Relaxed structures: Fm-3m ThN(100) on Fm-3m ScB12(100)

9 cells of ThN(100) on 4 of ScB12(100), with [01-1] along [011]; the film is strained by −4.4% and −4.4% in the plane and +3.6% along its normal. The learned potential PET-MAD placed the film on the substrate, for up to three pairs of terminations. DFT then relaxed up to 6 Å on each side of the interface, with the rest of the substrate held and the rest of the film rigid, and the same atoms of each slab alone.

The interface (144 B, 45 N, 12 Sc and 45 Th atoms), relaxed in r2SCAN+rVV10:
246
Lattice="10.4628 0 0 0 10.4628 0 0 0 35.84" pbc="T T F"
B 3.696 0.286 6.656
B 8.927 0.286 6.656
B 4.945 1.535 6.653
B 10.176 1.535 6.653
B 3.696 5.518 6.656
B 8.927 5.518 6.656
B 4.945 6.767 6.653
B 10.176 6.767 6.653
B 2.063 0.079 6.912
B 7.295 0.079 6.912
B 5.152 3.167 6.915
B 10.383 3.167 6.915
B 2.063 5.311 6.912
B 7.295 5.311 6.912
B 5.152 8.399 6.915
B 10.383 8.399 6.915
Sc 2.68 2.552 7.026
Sc 7.912 2.552 7.026
Sc 2.68 7.783 7.026
Sc 7.912 7.783 7.026
B 1.001 4.228 7.751
B 6.232 4.228 7.751
B 1.001 9.46 7.751
B 6.232 9.46 7.751
B 0.927 0.909 7.861
B 6.159 0.909 7.861
B 4.325 4.305 7.866
B 9.557 4.305 7.866
B 0.927 6.141 7.861
B 6.159 6.141 7.861
B 4.325 9.537 7.866
B 9.557 9.537 7.866
B 4.422 0.813 8.141
B 9.653 0.813 8.141
B 4.422 6.045 8.141
B 9.653 6.045 8.141
B 1.755 3.478 9.103
B 6.986 3.478 9.103
B 1.755 8.709 9.103
B 6.986 8.709 9.103
B 1.762 1.708 9.157
B 6.993 1.708 9.157
B 3.523 3.47 9.159
B 8.754 3.47 9.159
B 1.762 6.94 9.157
B 6.993 6.94 9.157
B 3.523 8.702 9.159
B 8.754 8.702 9.159
B 3.551 1.68 9.312
B 8.783 1.68 9.312
B 3.551 6.912 9.312
B 8.783 6.912 9.312
B 2.554 0.813 10.449
B 7.786 0.813 10.449
B 0.877 2.649 10.41
B 6.108 2.649 10.41
B 4.418 2.675 10.448
B 9.65 2.675 10.448
B 2.581 4.354 10.411
B 7.813 4.354 10.411
Sc 0.005 5.222 10.436
Sc 5.237 5.222 10.436
B 2.554 6.044 10.449
B 7.786 6.044 10.449
B 0.877 7.881 10.41
B 4.418 7.907 10.448
B 6.108 7.881 10.41
B 9.65 7.907 10.448
B 2.581 9.586 10.411
B 7.813 9.586 10.411
Sc 0.005 10.454 10.436
Sc 5.237 10.454 10.436
B 1.73 1.73 11.68
B 3.502 1.73 11.68
B 6.961 1.73 11.68
B 8.733 1.73 11.68
B 1.73 3.502 11.68
B 3.502 3.502 11.68
B 6.961 3.502 11.68
B 8.733 3.502 11.68
B 1.73 6.961 11.68
B 3.502 6.961 11.68
B 6.961 6.961 11.68
B 8.733 6.961 11.68
B 1.73 8.733 11.68
B 3.502 8.733 11.68
B 6.961 8.733 11.68
B 8.733 8.733 11.68
B 6.088 4.359 12.767
B 9.624 4.402 12.817
B 4.362 6.087 12.754
B 4.387 9.638 12.817
B 9.626 9.64 12.847
B 6.154 0.841 12.884
B 4.35 0.928 12.916
B 0.921 4.357 12.925
B 0.825 6.171 12.882
B 9.517 6.165 12.911
B 6.158 9.524 12.918
B 0.893 0.91 12.969
B 9.56 0.93 12.955
B 4.301 4.315 12.954
B 6.133 6.144 12.956
B 0.923 9.569 12.962
Sc 7.866 2.637 13.908
Sc 2.607 7.891 13.911
Sc 7.855 7.877 13.91
Sc 2.551 2.592 13.978
B 5.3 1.762 14.131
B 5.417 3.462 14.063
B 6.979 5.014 14.069
B 8.697 5.138 14.131
B 1.756 5.323 14.127
B 3.457 5.444 14.063
B 4.987 6.985 14.07
B 10.325 7.118 14.136
B 5.119 8.706 14.13
B 7.107 10.344 14.135
B 10.382 1.814 14.245
B 10.415 3.549 14.189
B 1.803 10.403 14.244
B 3.538 10.438 14.189
B 10.302 8.84 14.288
B 8.829 10.319 14.287
B 4.201 4.216 14.959
B 6.196 6.211 14.983
B 6.385 0.96 15.273
B 0.947 6.397 15.274
B 1.055 1.069 15.444
B 9.487 4.336 15.464
B 5.829 4.577 15.463
B 0.732 4.653 15.547
B 4.565 5.841 15.466
B 9.662 6.103 15.49
B 4.321 9.5 15.463
B 6.088 9.676 15.487
B 4.643 0.741 15.552
B 9.789 0.842 15.785
B 9.551 9.563 15.796
B 0.829 9.804 15.786
B 7.054 7.07 16.045
B 3.323 3.334 16.057
B 6.881 3.596 16.207
B 3.584 6.896 16.206
B 7.279 1.997 16.324
B 1.984 7.292 16.324
B 3.721 1.806 16.444
B 2.079 2.09 16.373
B 8.496 3.337 16.413
B 1.794 3.734 16.441
B 8.636 7.128 16.423
B 3.322 8.51 16.411
B 7.115 8.651 16.421
B 8.791 1.791 17.11
B 1.777 8.805 17.11
B 8.709 8.722 17.216
Th 6.886 0.073 18.265
Th 0.059 6.899 18.264
Th 0.081 0.095 18.354
Th 3.539 0.05 18.359
Th 0.037 3.553 18.357
Th 3.474 3.489 18.605
Th 7.013 7.027 18.607
N 8.782 1.686 18.738
Th 6.97 3.549 18.706
Th 3.535 6.983 18.704
N 1.673 8.796 18.739
N 8.837 8.851 18.774
N 8.818 5.271 19.042
N 5.257 8.835 19.041
N 1.721 1.738 19.137
N 5.234 1.724 19.078
N 1.709 5.246 19.078
N 5.261 5.274 19.094
N 7.012 3.512 21.218
N 3.498 7.027 21.215
N 7.014 7.028 21.237
N 0.001 0.015 21.257
N 3.489 0.01 21.333
N 3.515 3.529 21.288
N 10.459 3.503 21.338
Th 8.753 8.766 21.306
N 7.044 0.042 21.361
Th 1.759 1.772 21.443
Th 5.243 1.756 21.446
Th 8.758 1.767 21.355
Th 1.742 5.257 21.446
Th 8.769 5.277 21.431
N 0.028 7.058 21.363
Th 1.754 8.772 21.354
Th 5.263 8.784 21.431
Th 5.26 5.274 21.497
Th 0.024 0.038 24.048
Th 3.512 0.038 24.048
Th 7 0.038 24.048
N 1.768 1.782 24.048
N 5.256 1.782 24.048
N 8.743 1.782 24.048
Th 0.024 3.526 24.048
Th 3.512 3.526 24.048
Th 7 3.526 24.048
N 1.768 5.269 24.048
N 5.256 5.269 24.048
N 8.743 5.269 24.048
Th 0.024 7.013 24.048
Th 3.512 7.013 24.048
Th 7 7.013 24.048
N 1.768 8.757 24.048
N 5.256 8.757 24.048
N 8.743 8.757 24.048
Th 1.768 1.778 26.637
Th 5.256 1.778 26.637
Th 8.743 1.778 26.637
Th 1.768 5.265 26.637
Th 5.256 5.265 26.637
Th 8.743 5.265 26.637
Th 1.768 8.753 26.637
Th 5.256 8.753 26.637
Th 8.743 8.753 26.637
N 0.028 0.038 26.81
N 3.515 0.038 26.81
N 7.003 0.038 26.81
N 0.028 3.525 26.81
N 3.515 3.525 26.81
N 7.003 3.525 26.81
N 0.028 7.013 26.81
N 3.515 7.013 26.81
N 7.003 7.013 26.81
N 1.772 1.783 29.134
N 5.26 1.783 29.134
N 8.748 1.783 29.134
N 1.772 5.271 29.134
N 5.26 5.271 29.134
N 8.748 5.271 29.134
N 1.772 8.758 29.134
N 5.26 8.758 29.134
N 8.748 8.758 29.134
Th 0.026 0.034 29.274
Th 3.514 0.034 29.274
Th 7.002 0.034 29.274
Th 0.026 3.522 29.274
Th 3.514 3.522 29.274
Th 7.002 3.522 29.274
Th 0.026 7.01 29.274
Th 3.514 7.01 29.274
Th 7.002 7.01 29.274

The strained slab of Fm-3m ThN(100) alone (45 N and 45 Th atoms), relaxed in r2SCAN+rVV10:
90
Lattice="10.4628 0 0 0 10.4628 0 0 0 24" pbc="T T F"
Th 3.515 0.036 6.745
N 1.785 5.266 6.747
N 8.741 5.264 6.741
Th 0.029 0.035 6.776
Th 7.01 0.035 6.753
N 1.785 1.777 6.773
N 5.26 1.777 6.803
N 8.741 1.778 6.766
Th 0.03 3.528 6.785
Th 3.514 3.527 6.758
Th 7.009 3.527 6.761
N 5.26 5.265 6.778
Th 0.029 7.011 6.795
Th 3.514 7.01 6.764
Th 7.01 7.011 6.771
N 1.786 8.764 6.762
N 5.259 8.763 6.793
N 8.741 8.763 6.752
N 0.032 0.04 9.318
N 3.523 0.039 9.273
N 6.998 0.04 9.284
N 0.031 3.52 9.332
N 3.524 3.52 9.291
N 6.999 3.52 9.297
N 0.032 7.015 9.346
N 3.524 7.015 9.302
N 6.998 7.015 9.312
Th 1.773 1.781 9.401
Th 5.262 1.781 9.409
Th 8.75 1.781 9.399
Th 1.773 5.268 9.394
Th 5.262 5.269 9.402
Th 8.751 5.269 9.392
Th 1.772 8.755 9.398
Th 5.262 8.755 9.406
Th 8.75 8.755 9.395
Th 0.031 0.037 11.997
Th 3.518 0.037 11.997
Th 7.006 0.037 11.997
N 1.774 1.781 11.997
N 5.262 1.781 11.997
N 8.75 1.781 11.997
Th 0.031 3.525 11.997
Th 3.518 3.525 11.997
Th 7.006 3.525 11.997
N 1.774 5.268 11.997
N 5.262 5.268 11.997
N 8.75 5.268 11.997
Th 0.031 7.012 11.997
Th 3.518 7.012 11.997
Th 7.006 7.012 11.997
N 1.774 8.756 11.997
N 5.262 8.756 11.997
N 8.75 8.756 11.997
Th 1.774 1.777 14.587
Th 5.262 1.777 14.587
Th 8.75 1.777 14.587
Th 1.774 5.264 14.587
Th 5.262 5.264 14.587
Th 8.75 5.264 14.587
Th 1.774 8.752 14.587
Th 5.262 8.752 14.587
Th 8.75 8.752 14.587
N 0.034 0.037 14.76
N 3.521 0.037 14.76
N 7.009 0.037 14.76
N 0.034 3.524 14.76
N 3.521 3.524 14.76
N 7.009 3.524 14.76
N 0.034 7.012 14.76
N 3.521 7.012 14.76
N 7.009 7.012 14.76
N 1.779 1.782 17.083
N 5.266 1.782 17.083
N 8.754 1.782 17.083
N 1.779 5.27 17.083
N 5.266 5.27 17.083
N 8.754 5.27 17.083
N 1.779 8.757 17.083
N 5.266 8.757 17.083
N 8.754 8.757 17.083
Th 0.033 0.034 17.224
Th 3.52 0.034 17.224
Th 7.008 0.034 17.224
Th 0.033 3.521 17.224
Th 3.52 3.521 17.224
Th 7.008 3.521 17.224
Th 0.033 7.009 17.224
Th 3.52 7.009 17.224
Th 7.008 7.009 17.224

The interface (144 B, 45 N, 12 Sc and 45 Th atoms), relaxed in r2SCAN+rVV10:
246
Lattice="10.4628 0 0 0 10.4628 0 0 0 36" pbc="T T F"
B 1.003 0.991 6.508
B 6.235 0.991 6.508
B 4.242 4.23 6.503
B 9.473 4.23 6.503
B 1.003 6.223 6.508
B 6.235 6.223 6.508
B 4.242 9.461 6.503
B 9.473 9.461 6.503
B 4.648 0.58 6.602
B 9.88 0.58 6.602
B 0.585 4.646 6.576
B 5.816 4.646 6.576
B 4.648 5.811 6.602
B 9.88 5.811 6.602
B 0.585 9.878 6.576
B 5.816 9.878 6.576
B 1.975 1.966 7.332
B 7.207 1.966 7.332
B 3.265 3.26 7.331
B 8.497 3.26 7.331
B 1.975 7.198 7.332
B 7.207 7.198 7.332
B 3.265 8.491 7.331
B 8.497 8.491 7.331
B 1.591 3.64 7.546
B 6.822 3.64 7.546
B 1.591 8.871 7.546
B 6.822 8.871 7.546
B 3.651 1.583 7.582
B 8.882 1.583 7.582
B 3.651 6.814 7.582
B 8.882 6.814 7.582
B 2.562 0.846 8.748
B 7.793 0.846 8.748
B 0.857 2.583 8.747
B 6.089 2.583 8.747
B 4.387 2.667 8.749
B 9.618 2.667 8.749
B 2.644 4.377 8.747
B 7.875 4.377 8.747
B 2.562 6.077 8.748
B 7.793 6.077 8.748
B 0.857 7.814 8.747
B 6.089 7.814 8.747
B 4.387 7.898 8.749
B 9.618 7.898 8.749
B 2.644 9.608 8.747
B 7.875 9.608 8.747
Sc 0.003 5.222 8.979
Sc 5.234 5.222 8.979
Sc 0.003 10.453 8.979
Sc 5.234 10.453 8.979
B 1.715 1.714 10.007
B 3.49 1.743 10.003
B 6.946 1.714 10.007
B 8.721 1.743 10.003
B 1.753 3.48 10.024
B 3.518 3.518 10.006
B 6.984 3.48 10.024
B 8.75 3.518 10.006
B 1.715 6.945 10.007
B 6.946 6.945 10.007
B 3.49 6.974 10.003
B 8.721 6.974 10.003
B 1.753 8.711 10.024
B 3.518 8.75 10.006
B 6.984 8.711 10.024
B 8.75 8.75 10.006
B 0.886 0.886 11.217
B 4.345 0.886 11.217
B 6.117 0.886 11.217
B 9.577 0.886 11.217
B 0.886 4.345 11.217
B 4.345 4.345 11.217
B 6.117 4.345 11.217
B 9.577 4.345 11.217
B 0.886 6.117 11.217
B 4.345 6.117 11.217
B 6.117 6.117 11.217
B 9.577 6.117 11.217
B 0.886 9.577 11.217
B 4.345 9.577 11.217
B 6.117 9.577 11.217
B 9.577 9.577 11.217
B 8.654 0.018 12.423
B 10.446 1.822 12.425
Sc 7.804 2.575 12.407
B 5.244 3.423 12.423
B 3.407 5.249 12.425
B 7.052 5.217 12.425
B 5.212 7.041 12.423
Sc 2.656 7.891 12.404
B 0.015 8.64 12.425
B 1.809 10.448 12.424
B 6.971 0.008 12.51
B 5.237 1.74 12.509
Sc 2.643 2.588 12.471
B 10.452 3.514 12.55
B 8.744 5.223 12.549
B 0.01 6.949 12.55
Sc 7.816 7.878 12.472
B 5.223 8.724 12.509
B 3.492 10.457 12.509
B 1.716 5.243 12.551
B 0.897 0.899 13.607
B 9.539 0.933 13.619
B 4.329 4.335 13.608
B 6.161 4.309 13.616
B 6.127 6.13 13.606
B 4.295 6.156 13.619
B 0.923 9.53 13.616
B 9.565 9.564 13.607
B 4.331 0.901 13.813
B 6.109 0.879 13.831
B 4.353 9.587 13.832
B 6.131 9.564 13.813
B 0.914 4.316 13.905
B 9.617 4.387 13.939
B 0.841 6.074 13.944
B 9.545 6.147 13.903
B 1.741 1.739 14.836
B 8.689 1.801 14.826
B 3.49 3.49 14.838
B 7.027 3.459 14.824
B 3.424 7.007 14.826
B 6.965 6.975 14.835
B 1.774 8.66 14.825
B 8.719 8.725 14.837
B 3.526 1.704 15.113
B 6.918 1.69 15.139
B 3.542 8.776 15.139
B 6.934 8.759 15.114
B 1.71 3.519 15.24
B 8.748 6.943 15.237
B 8.79 3.563 15.284
B 1.664 6.901 15.294
Sc 10.458 0.001 15.682
Sc 5.231 5.232 15.682
Sc 5.232 10.462 15.858
Sc 10.45 5.23 16.078
B 2.271 0.905 16.237
B 8.191 0.934 16.237
B 4.325 2.956 16.235
B 6.162 2.966 16.239
B 7.417 6.137 16.245
B 4.299 7.502 16.235
B 6.136 7.504 16.238
B 2.264 9.534 16.237
B 8.186 9.557 16.237
B 0.906 2.185 16.251
B 9.556 2.196 16.263
B 3.045 4.323 16.256
B 7.422 4.329 16.257
B 3.038 6.139 16.269
B 0.903 8.274 16.263
B 9.555 8.276 16.251
N 10.428 5.235 18.628
Th 1.776 3.421 18.696
Th 8.618 3.427 18.69
Th 1.769 7.041 18.693
Th 8.611 7.05 18.689
Th 1.714 0 18.894
Th 8.67 0.008 18.89
Th 5.196 3.481 18.892
Th 5.188 6.987 18.892
Th 5.188 0.004 19.047
N 10.432 1.718 19.322
N 3.476 5.229 19.325
N 6.904 5.24 19.318
N 10.421 8.753 19.321
N 3.459 1.735 19.374
N 6.925 1.737 19.367
N 3.457 8.732 19.37
N 6.922 8.735 19.367
N 5.191 0.004 21.363
N 1.686 3.509 21.441
N 8.697 3.51 21.44
N 1.685 6.96 21.439
N 8.695 6.962 21.44
N 1.702 0.003 21.452
N 8.679 0.005 21.454
N 5.192 3.493 21.453
N 5.191 6.978 21.453
Th 10.424 1.766 21.699
Th 3.429 5.234 21.7
Th 6.954 5.236 21.697
Th 10.423 5.235 21.657
Th 10.421 8.704 21.698
Th 3.43 1.765 21.754
Th 6.953 1.766 21.751
Th 3.429 8.704 21.753
Th 6.952 8.706 21.752
Th 1.703 0.004 24.325
Th 5.191 0.004 24.325
Th 8.679 0.004 24.325
N 3.447 1.748 24.325
N 6.935 1.748 24.325
N 10.422 1.748 24.325
Th 1.703 3.491 24.325
Th 5.191 3.491 24.325
Th 8.679 3.491 24.325
N 3.447 5.235 24.325
N 6.935 5.235 24.325
N 10.422 5.235 24.325
Th 1.703 6.979 24.325
Th 5.191 6.979 24.325
Th 8.679 6.979 24.325
N 3.447 8.723 24.325
N 6.935 8.723 24.325
N 10.422 8.723 24.325
Th 3.447 1.743 26.915
Th 6.935 1.743 26.915
Th 10.422 1.743 26.915
Th 3.447 5.231 26.915
Th 6.935 5.231 26.915
Th 10.422 5.231 26.915
Th 3.447 8.719 26.915
Th 6.935 8.719 26.915
Th 10.422 8.719 26.915
N 1.706 0.004 27.088
N 5.194 0.004 27.088
N 8.682 0.004 27.088
N 1.706 3.491 27.088
N 5.194 3.491 27.088
N 8.682 3.491 27.088
N 1.706 6.979 27.088
N 5.194 6.979 27.088
N 8.682 6.979 27.088
N 3.451 1.749 29.411
N 6.939 1.749 29.411
N 10.427 1.749 29.411
N 3.451 5.237 29.411
N 6.939 5.237 29.411
N 10.427 5.237 29.411
N 3.451 8.724 29.411
N 6.939 8.724 29.411
N 10.427 8.724 29.411
Th 1.706 0 29.551
Th 5.193 0 29.551
Th 8.681 0 29.551
Th 1.706 3.488 29.551
Th 5.193 3.488 29.551
Th 8.681 3.488 29.551
Th 1.706 6.975 29.551
Th 5.193 6.975 29.551
Th 8.681 6.975 29.551
